Relaxed surfaces of RbAg3Te2 (C2/m)

Miller indices refer to the conventional cell with roughly a = 17.6 Å, b = 4.6 Å, c = 9.2 Å, beta = 112.9°. A slab's termination, or an adsorbate's site, needn't be the most stable one. Unless it was free, the lattice is the bulk crystal's, which may come from another functional.

A (001) slab (12 Ag, 4 Rb and 8 Te atoms), relaxed in r2SCAN:
24
Lattice="4.606 0 0 -2.303 8.8021 0 0 0 32.2673" pbc="T T F"
Rb 0 5.741 8.426
Te 2.303 3.153 9.412
Te 2.303 7.819 10.173
Ag 2.303 0.775 10.808
Ag 0 3.181 11.057
Ag 2.303 5.307 11.425
Ag 0 7.083 12.205
Ag 0 0.45 12.619
Ag 2.303 2.897 12.919
Te 0 4.623 13.536
Te 2.303 0.458 14.212
Rb 2.303 6.601 15.693
Rb 0 2.201 16.575
Te 0 8.344 18.055
Te 2.303 4.179 18.731
Ag 0 5.905 19.349
Ag 2.303 8.352 19.648
Ag 2.303 1.719 20.063
Ag 0 3.495 20.842
Ag 2.303 5.621 21.21
Ag 0 8.028 21.459
Te 0 0.983 22.094
Te 0 5.649 22.855
Rb 2.303 3.061 23.842

A (111) slab (18 Ag, 6 Rb and 12 Te atoms), relaxed in r2SCAN with the first 14 atoms held:
36
Lattice="9.0984 0 0 -2.2955 10.1288 0 0 0 27.4178" pbc="T T F"
Ag 0.813 5.422 11.73
Ag 7.156 7.066 11.907
Te 0.161 2.89 12.756
Ag 6.906 4.314 12.918
Rb 4.684 10.075 13.022
Ag 4.532 5.845 13.141
Te 2.175 7.328 13.34
Te 4.628 2.801 14.078
Ag 2.271 4.284 14.276
Rb 2.119 0.054 14.396
Ag -0.103 5.815 14.499
Te 6.642 7.239 14.662
Ag -0.353 3.063 15.511
Ag 5.99 4.707 15.687
Ag 2.283 7.688 8.44
Te 1.277 5.229 8.798
Rb 8.113 2.447 9.233
Te 3.444 9.897 9.351
Ag -0.511 7.129 9.506
Ag 5.427 8.054 9.84
Te 5.808 5.211 10.275
Rb 3.318 2.451 10.532
Te -1.23 9.54 10.615
Ag 3.282 6.279 10.65
Ag 1.447 8.705 10.987
Ag 5.356 1.424 16.431
Te 8.033 0.589 16.803
Ag 3.521 3.85 16.768
Rb 3.485 7.678 16.886
Te 0.995 4.918 17.143
Ag 1.376 2.074 17.577
Ag 7.314 3 17.912
Te 3.359 0.232 18.067
Rb -1.311 7.682 18.185
Te 5.526 4.9 18.62
Ag 4.52 2.44 18.978

A (110) slab (18 Ag, 6 Rb and 12 Te atoms), relaxed in r2SCAN with the first 12 atoms held:
36
Lattice="9.0984 0 0 -3.4613 8.6409 0 0 0 28.6335" pbc="T T F"
Ag -0.353 3.543 12.381
Rb 2.119 0.349 12.695
Te 1.009 5.961 12.995
Ag 3.366 4.54 13.465
Ag 5.74 3.066 13.934
Te 5.476 6.459 14.223
Te 8.093 1.715 14.411
Ag -1.269 5.108 14.699
Ag 1.105 3.633 15.168
Te 3.462 2.213 15.639
Rb 2.352 7.825 15.938
Ag 4.824 4.631 16.252
Rb 3.278 0.693 8.227
Te 2.344 6.483 8.252
Ag 1.064 4.175 8.419
Ag 4.306 5.059 9.542
Te -2.379 6.749 9.65
Ag 7.415 4.119 9.697
Te 0.1 2.094 9.801
Ag 0.331 6.195 10.25
Ag 2.127 3.847 11.009
Te 4.664 2.688 11.152
Rb 3.554 8.263 11.337
Ag 6 5.151 11.902
Ag 7.569 3.023 16.731
Rb -2.545 8.552 17.297
Te -0.193 5.486 17.481
Ag 2.344 4.327 17.624
Ag 4.14 1.978 18.384
Te 4.371 6.08 18.832
Ag 6.155 4.055 18.936
Te 6.851 1.425 18.984
Ag 0.165 3.115 19.092
Ag 3.407 3.999 20.215
Te 2.127 1.69 20.382
Rb 1.194 7.48 20.406

A (311) slab (24 Ag, 8 Rb and 16 Te atoms), relaxed in r2SCAN with the first 14 atoms held:
48
Lattice="10.3856 0 0 -0.0318 11.1897 0 0 0 27.685" pbc="T T F"
Te 2.751 10.119 11.715
Te 7.603 1.071 12.972
Te 6.634 7.544 13.261
Ag 5.278 2.542 13.533
Ag 5.662 10.341 13.488
Ag 4.667 5.622 13.739
Rb 9.938 9.466 13.693
Ag 3.644 8.406 13.946
Rb 8.759 4.562 13.992
Ag 3.065 0.296 14.152
Ag 2.649 3.686 14.197
Te 1.677 6.484 14.424
Te 0.74 1.767 14.713
Te 5.56 3.909 15.97
Rb 2.611 10.142 8.033
Te 5.78 0.665 8.239
Te 4.796 7.307 8.505
Ag 7.481 2.652 8.642
Ag 6.959 5.775 8.694
Ag 6.869 9.159 8.669
Te 9.538 9.39 9.64
Te 8.89 4.523 10.012
Ag 7.564 0.084 10.403
Rb 1.613 6.665 10.595
Ag 7.932 7.48 10.784
Ag 4.824 0.773 10.962
Ag 5.353 5.919 11.011
Ag 5.128 8.798 11.008
Rb 0.501 1.638 11.06
Ag 6.608 3.237 11.179
Te 3.744 3.661 11.431
Te 4.567 10.367 16.254
Ag 1.703 10.791 16.506
Rb 7.841 1.2 16.625
Ag 3.519 2.065 16.723
Ag 3.184 5.229 16.677
Ag 2.958 8.108 16.674
Ag 0.379 6.548 16.901
Rb 6.699 7.363 17.09
Ag 0.779 2.754 17.282
Te 9.807 9.505 17.673
Te 9.159 4.638 18.045
Ag 0.862 0.186 19.043
Ag 1.442 4.869 19.016
Ag 1.352 8.253 18.991
Te 3.515 6.721 19.18
Te 2.562 2.173 19.446
Rb 5.7 3.886 19.652
